Relaxed structures from a DFT study of an interstitial O2 molecule in amorphous In-Ga-Zn oxide (In:Ga:Zn = 5:1:3)

They can include metastable forms and reference structures, such as a clean host or a free molecule. Learned potentials proposed many of the starting structures, and made any amorphous part.

A periodic cell (Ga8In40O98Zn24, charge -2), relaxed in HSE06:
170
Lattice="13.0195 0 0 0 13.0195 0 0 0 13.0195" pbc="T T T"
O 5.542 0.525 0.096
O 10.825 10.425 0.111
In 1.201 1.062 0.236
In 12.881 6.254 0.166
O 0.545 8.416 0.218
O 9.551 2.299 0.516
O 11.124 7.206 0.516
In 2.647 8.877 0.483
O 12.142 0.492 0.646
In 8.96 7.256 0.599
In 11.592 2.73 0.718
O 6.961 7.918 0.718
In 3.935 12.318 0.679
In 7.907 3.667 0.786
O 3.941 5.212 0.942
In 2.096 4.128 1.034
Ga 6.306 9.611 0.96
O 2.584 10.826 0.982
O 5.902 3.116 1.148
O 0.556 2.737 1.328
In 5.079 7.033 1.401
In 11.856 9.077 1.409
Zn 9.09 0.599 1.467
Zn 9.375 10.699 1.564
O 7.43 10.95 1.6
O 2.248 0.397 1.943
Zn 5.755 1.21 2.009
O 0.605 5.638 2.036
O 9.73 8.853 2.056
O 4.937 9.075 2.054
Zn 11.999 12.719 2.44
O 2.436 8.142 2.485
O 12.75 10.871 2.544
Zn 1.614 11.55 2.501
O 7.574 0.67 2.639
O 11.08 3.605 2.559
O 10.081 12.301 2.569
In 4.773 4.052 2.683
O 8.946 6.195 2.7
O 4.867 12.523 2.684
O 2.852 3.267 2.776
O 7.994 3.787 2.838
O 5.666 5.877 2.938
Zn 0.959 7.282 3.26
Ga 1.841 1.766 3.355
O 12.174 8.288 3.387
Ga 9.676 4.386 3.456
In 6.588 11.642 3.52
O 0.228 0.691 3.62
O 5.528 2.311 3.65
In 12.63 4.599 3.553
Zn 7.349 5.714 3.702
In 10.171 7.582 3.687
In 3.672 9.253 3.732
In 7.597 2.018 4.223
O 2.389 10.892 4.163
O 10.924 5.583 4.336
O 8.048 10.186 4.257
Zn 9.356 11.846 4.324
O 0.81 3.187 4.439
In 12.573 10.177 4.528
Zn 3.689 12.322 4.508
O 5.075 10.711 4.711
O 2.968 1.166 4.84
O 0.91 6.13 4.834
O 9.163 3.287 4.968
O 4.153 4.462 5.014
O 4.459 7.81 5.073
O 7.73 12.752 5.143
In 2.157 4.536 5.231
O 10.63 10.691 5.215
Ga 12.873 0.62 5.378
In 4.654 2.42 5.515
O 11.019 0.658 5.632
O 6.986 5.61 5.601
O 9.484 7.644 5.632
O 0.88 9.09 5.627
O 7.814 10.042 5.685
Zn 5.032 6.072 5.875
O 0.126 11.858 5.903
O 6.676 2.45 6.048
Zn 10.371 2.363 6.156
In 5.426 9.223 6.213
Zn 10.727 5.871 6.28
Zn 0.573 7.379 6.423
O 11.456 3.942 6.71
In 1.813 10.604 6.662
O 3.211 12.207 6.749
O 0.526 1.65 6.779
In 7.795 4.001 6.757
Zn 7.989 6.95 6.785
In 9.681 9.366 6.77
Ga 7.337 12.013 6.829
In 11.047 12.03 6.936
O 1.466 4.44 7.186
O 11.878 7.029 7.237
In 2.397 0.952 7.33
O 3.868 2.349 7.405
Ga 0.024 3.359 7.378
O 6.337 7.744 7.398
O 3.567 9.573 7.426
O 9.146 5.42 7.464
O 6.198 10.685 7.498
O 9.212 2.544 7.723
O 11.376 10.064 7.673
O 6.389 0.266 7.83
O 4.473 5.455 7.838
O 8.976 11.722 7.76
Zn 4.428 11.32 8.002
O 1.418 7.527 8.27
Zn 7.624 1.653 8.351
O 8.748 8.463 8.499
O 11.97 12.71 8.63
O 6.787 3.522 8.729
In 10.35 4.09 8.709
In 2.151 5.583 8.816
Zn 6.978 9.386 8.818
O 1.358 10.603 8.788
In 4.683 3.566 8.933
O 12.286 3.109 9.073
In 5.414 6.854 9.114
In 12.294 7.166 9.213
O 1.752 0.635 9.339
In 2.853 8.778 9.286
In 12.267 10.763 9.373
Zn 5.686 0.199 9.644
O 5.156 8.861 9.697
Ga 8.684 11.807 9.667
In 12.591 1.193 9.826
O 2.781 3.842 9.843
O 0.34 5.591 9.917
O 10.428 6.116 9.91
O 7.31 6.336 9.886
Ga 8.92 7.262 9.912
O 4.313 11.776 9.891
O 7.998 0.506 9.998
O 3.439 6.773 10.025
O 7.293 10.765 10.204
O 4.767 1.785 10.302
O 12.074 8.855 10.438
O 9.383 3.619 10.5
O 10.246 11.175 10.46
In 2.178 11.737 10.457
In 7.356 4.411 10.619
In 2.665 1.943 10.758
Zn 5.424 10.369 10.863
Zn 0.309 4.083 11.065
O 5.239 4.55 11.09
O 10.99 1.047 11.156
O 2.367 9.66 11.178
O 0.033 11.501 11.257
In 9.029 1.624 11.448
O 0.623 2.153 11.42
Zn 10.314 9.447 11.417
Zn 10.219 5.056 11.644
O 9.077 8.062 11.567
Zn 0.456 9.538 11.645
In 3.61 5.715 11.849
O 7.296 2.759 11.928
O 2.603 0.018 12.054
In 11.15 12.27 12.166
In 5.191 2.559 12.285
O 1.554 5.297 12.365
O 11.847 4.435 12.457
O 3.114 2.673 12.712
O 8.57 5.325 12.719
O 4.028 7.609 12.723
O 5.553 10.792 12.733
O 8.849 12.772 12.713
Zn 7.011 12.212 12.912

A periodic cell (Ga8In40O96Zn24), relaxed in r2SCAN:
168
Lattice="13.0195 0 0 0 13.0195 0 0 0 13.0195" pbc="T T T"
O 5.514 0.551 0.129
In 12.843 6.309 0.132
O 10.804 10.456 0.084
In 1.216 1.085 0.207
O 0.531 8.439 0.19
In 2.698 8.885 0.439
O 9.51 2.305 0.511
O 12.134 0.538 0.59
O 11.086 7.229 0.567
In 8.946 7.293 0.559
O 6.953 7.956 0.635
In 3.892 12.343 0.649
In 11.577 2.743 0.703
In 7.876 3.704 0.738
O 3.919 5.168 0.833
Ga 6.27 9.636 0.908
O 2.52 10.864 0.906
In 2.032 4.194 1.015
O 5.872 3.145 1.152
In 5.098 6.967 1.16
O 0.556 2.716 1.424
In 11.842 9.116 1.388
Zn 9.037 0.637 1.471
Zn 9.348 10.771 1.51
O 7.38 10.926 1.688
O 4.752 9.041 1.757
O 2.215 0.417 1.967
Zn 5.699 1.247 1.998
O 0.585 5.689 2.003
O 9.663 8.938 2.044
Zn 12.004 12.726 2.349
O 11.004 3.724 2.478
O 2.332 8.226 2.457
O 12.741 10.889 2.514
Zn 1.611 11.481 2.487
O 10.076 12.352 2.537
O 7.53 0.683 2.692
In 4.709 4.117 2.67
O 8.873 6.253 2.659
O 4.793 12.57 2.748
O 7.923 3.878 2.796
O 2.722 3.455 2.869
O 5.611 5.965 2.851
Ga 1.626 1.896 3.264
Zn 0.917 7.337 3.265
Ga 9.611 4.488 3.406
O 12.119 8.309 3.382
In 12.552 4.685 3.509
In 6.553 11.708 3.492
O 0.108 0.725 3.57
O 5.432 2.335 3.618
In 10.105 7.647 3.647
In 3.739 9.177 3.635
Zn 7.267 5.828 3.676
In 7.532 2.214 4.101
O 2.532 10.92 4.146
O 10.845 5.675 4.328
Zn 3.48 12.592 4.293
O 0.623 3.204 4.431
O 5.458 10.21 4.433
Zn 9.627 12.169 4.395
In 12.489 10.189 4.501
O 2.802 1.323 4.824
O 0.829 6.14 4.813
O 9.161 3.349 4.923
O 4.15 4.447 4.989
In 2.124 4.506 5.06
O 4.253 7.665 5.097
O 7.807 12.325 5.095
O 10.52 10.609 5.218
Ga 12.785 0.605 5.328
O 10.871 0.563 5.524
In 4.623 2.423 5.527
O 9.163 7.869 5.481
O 0.88 9.115 5.531
O 6.931 5.591 5.568
O 0.094 11.858 5.825
Zn 4.964 6.004 5.881
O 6.691 2.384 5.998
Zn 10.325 2.33 6.09
In 5.286 9.072 6.199
Zn 10.768 5.724 6.251
Zn 0.569 7.421 6.342
In 1.863 10.656 6.522
O 11.445 3.902 6.65
O 3.295 12.264 6.619
O 0.426 1.596 6.749
In 7.775 3.989 6.737
Zn 7.96 6.923 6.734
In 10.25 8.84 6.902
Ga 7.365 12.072 6.878
In 10.974 11.958 6.951
O 1.499 4.375 7.081
O 11.694 7.202 7.127
O 6.307 10.609 7.247
In 2.357 0.956 7.252
Ga 0.029 3.334 7.313
O 3.862 2.338 7.43
O 9.166 5.429 7.394
O 6.383 7.771 7.42
O 3.581 9.634 7.357
O 11.618 10.075 7.64
O 9.206 2.514 7.684
O 6.335 0.265 7.804
O 4.476 5.453 7.818
O 8.984 11.852 7.787
Zn 4.545 11.388 7.879
O 1.325 7.549 8.168
Zn 7.615 1.641 8.352
O 8.887 8.426 8.465
O 11.976 12.711 8.573
O 6.804 3.506 8.694
In 10.351 4.06 8.696
In 2.163 5.588 8.663
Zn 7.059 9.352 8.66
O 1.447 10.649 8.717
In 4.692 3.576 8.935
O 12.287 3.104 9.021
In 5.401 6.87 9.137
In 12.326 7.189 9.182
In 2.837 8.834 9.226
O 1.744 0.669 9.29
In 12.38 10.809 9.376
O 5.125 8.899 9.604
Zn 5.709 0.241 9.69
O 0.323 5.532 9.741
Ga 8.688 11.801 9.672
In 12.577 1.191 9.793
O 7.334 6.351 9.831
O 4.383 11.79 9.79
O 2.797 3.953 9.915
O 10.466 6.093 9.871
O 3.364 6.821 9.904
Ga 8.955 7.249 9.896
O 7.883 0.471 10.029
O 7.327 10.669 10.074
O 4.747 1.815 10.309
O 12.109 8.881 10.418
O 10.271 11.187 10.425
In 2.261 11.771 10.402
O 9.37 3.606 10.484
In 7.361 4.435 10.601
In 2.631 1.986 10.721
Zn 5.477 10.362 10.779
Zn 0.265 4.106 10.994
O 5.246 4.595 11.02
O 10.936 1.051 11.095
O 2.385 9.706 11.149
O 0.073 11.557 11.254
In 8.985 1.622 11.443
O 0.585 2.176 11.406
Zn 10.333 9.465 11.37
O 9.119 8.065 11.537
Zn 10.21 5.048 11.62
In 3.486 5.644 11.687
Zn 0.487 9.594 11.661
O 7.251 2.763 11.906
O 2.637 0.061 12.004
In 11.162 12.289 12.129
In 5.14 2.606 12.29
O 1.46 5.292 12.296
O 11.833 4.439 12.428
O 3.952 7.537 12.546
O 8.538 5.351 12.648
O 3.045 2.678 12.729
O 5.6 10.843 12.651
O 8.807 12.758 12.735
Zn 6.978 12.257 12.856
